Relaxed structures: P-3m1 TiS2(0001) on P42/mnm NiF2(110)

4 cells of TiS2(0001) on 2 of NiF2(110), with [1-100] along [001]; the film is strained by +3.5% and −4.3% in the plane and +0.6% along its normal. The learned potential PET-MAD placed the film on the substrate, for up to three pairs of terminations. DFT then relaxed up to 6 Å on each side of the interface, with the rest of the substrate held and the rest of the film rigid, and the same atoms of each slab alone.

The interface (48 F, 24 Ni, 32 S and 16 Ti atoms), relaxed in r2SCAN+rVV10:
120
Lattice="6.1155 0 0 0 6.5315 0 0 0 56" pbc="T T F"
F -0.001 0.001 7.322
F 3.057 0.001 7.322
Ni 1.528 -0.001 8.461
Ni 4.586 -0.001 8.461
F 1.528 2.036 8.507
F 4.586 2.036 8.507
F 1.528 4.495 8.503
F 4.586 4.495 8.503
Ni 0 3.266 8.713
Ni 3.057 3.266 8.713
F 0.001 6.53 9.864
F 3.058 6.53 9.864
F 0 3.268 10.619
F 3.057 3.268 10.619
Ni 0.001 6.53 11.834
Ni 3.058 6.53 11.834
F 1.53 1.293 11.864
F 4.588 1.293 11.864
Ni 1.529 3.265 11.909
Ni 4.587 3.265 11.909
F 1.53 5.236 11.871
F 4.588 5.236 11.871
F 0 3.266 13.154
F 3.058 3.266 13.154
F 0 0 13.843
F 3.058 0 13.843
Ni 1.529 0 15.131
Ni 4.587 0 15.131
F 1.529 1.977 15.131
F 4.587 1.977 15.131
Ni 0 3.266 15.131
Ni 3.058 3.266 15.131
F 1.529 4.554 15.131
F 4.587 4.554 15.131
F 0 0 16.419
F 3.058 0 16.419
F 0 3.266 17.108
F 3.058 3.266 17.108
Ni 0 0 18.397
Ni 3.058 0 18.397
F 1.529 1.288 18.397
F 4.587 1.288 18.397
Ni 1.529 3.266 18.397
Ni 4.587 3.266 18.397
F 1.529 5.243 18.397
F 4.587 5.243 18.397
F 0 3.266 19.685
F 3.058 3.266 19.685
F 0 0 20.374
F 3.058 0 20.374
Ni 1.528 0 21.656
F 1.527 1.97 21.665
F 4.583 1.97 21.663
Ni 3.055 3.266 21.678
Ni 6.113 3.264 21.677
F 1.525 4.561 21.658
F 4.585 4.56 21.655
Ni 4.586 6.53 21.655
F 6.114 0 22.958
F 3.057 6.522 22.957
F 3.054 3.275 23.639
F 6.111 3.264 23.638
Ni 6.114 0.008 24.909
Ni 3.056 6.522 24.908
F 1.536 1.24 24.996
F 4.576 1.236 25.018
Ni 1.522 3.265 24.993
Ni 4.58 3.265 24.993
F 1.519 5.293 25.028
F 4.593 5.29 24.998
F 6.107 3.231 26.174
F 3.049 3.289 26.174
S 1.406 0.81 28.558
S 4.46 2.45 28.607
S 1.403 4.081 28.607
S 4.464 5.721 28.558
Ti 5.499 0.795 29.999
Ti 2.456 2.478 29.996
Ti 5.514 4.052 29.996
Ti 2.441 5.735 29.999
S 3.489 0.804 31.409
S 0.437 2.449 31.407
S 3.494 4.082 31.406
S 0.431 5.726 31.409
S 1.502 0.816 34.339
S 4.559 2.449 34.339
S 1.502 4.082 34.339
S 4.559 5.715 34.339
Ti 5.601 0.816 35.752
Ti 2.543 2.449 35.752
Ti 5.601 4.082 35.752
Ti 2.543 5.715 35.752
S 3.583 0.816 37.165
S 0.525 2.449 37.165
S 3.583 4.082 37.165
S 0.525 5.715 37.165
S 1.502 0.816 40.095
S 4.559 2.449 40.095
S 1.502 4.082 40.095
S 4.559 5.715 40.095
Ti 5.601 0.816 41.509
Ti 2.543 2.449 41.509
Ti 5.601 4.082 41.509
Ti 2.543 5.715 41.509
S 3.583 0.816 42.922
S 0.525 2.449 42.922
S 3.583 4.082 42.922
S 0.525 5.715 42.922
S 1.593 0.813 45.844
S 4.651 2.445 45.844
S 1.593 4.078 45.844
S 4.651 5.711 45.844
Ti 5.69 0.804 47.254
Ti 2.632 2.436 47.254
Ti 5.69 4.069 47.254
Ti 2.632 5.702 47.254
S 3.678 0.812 48.671
S 0.62 2.445 48.671
S 3.678 4.078 48.671
S 0.62 5.71 48.671

The strained slab of P-3m1 TiS2(0001) alone (32 S and 16 Ti atoms), relaxed in r2SCAN+rVV10:
48
Lattice="6.1155 0 0 0 6.5315 0 0 0 33.6" pbc="T T F"
S 1.407 0.818 6.76
S 4.466 2.453 6.759
S 1.407 4.083 6.759
S 4.467 5.718 6.76
Ti 5.51 0.81 8.179
Ti 2.456 2.453 8.173
Ti 5.511 4.076 8.178
Ti 2.454 5.718 8.174
S 3.494 0.819 9.585
S 0.437 2.452 9.585
S 3.496 4.083 9.585
S 0.437 5.718 9.585
S 1.503 0.816 12.509
S 4.561 2.449 12.509
S 1.503 4.082 12.509
S 4.561 5.714 12.509
Ti 5.602 0.815 13.922
Ti 2.544 2.448 13.922
Ti 5.602 4.081 13.922
Ti 2.544 5.714 13.922
S 3.584 0.816 15.335
S 0.527 2.449 15.335
S 3.584 4.082 15.335
S 0.527 5.715 15.335
S 1.503 0.816 18.266
S 4.561 2.449 18.266
S 1.503 4.082 18.266
S 4.561 5.714 18.266
Ti 5.602 0.815 19.679
Ti 2.544 2.448 19.679
Ti 5.602 4.081 19.679
Ti 2.544 5.714 19.679
S 3.584 0.816 21.092
S 0.527 2.449 21.092
S 3.584 4.082 21.092
S 0.527 5.715 21.092
S 1.595 0.812 24.015
S 4.653 2.445 24.015
S 1.595 4.078 24.015
S 4.653 5.711 24.015
Ti 5.692 0.803 25.425
Ti 2.634 2.436 25.425
Ti 5.692 4.069 25.425
Ti 2.634 5.702 25.425
S 3.679 0.811 26.841
S 0.622 2.444 26.841
S 3.679 4.077 26.841
S 0.622 5.71 26.841
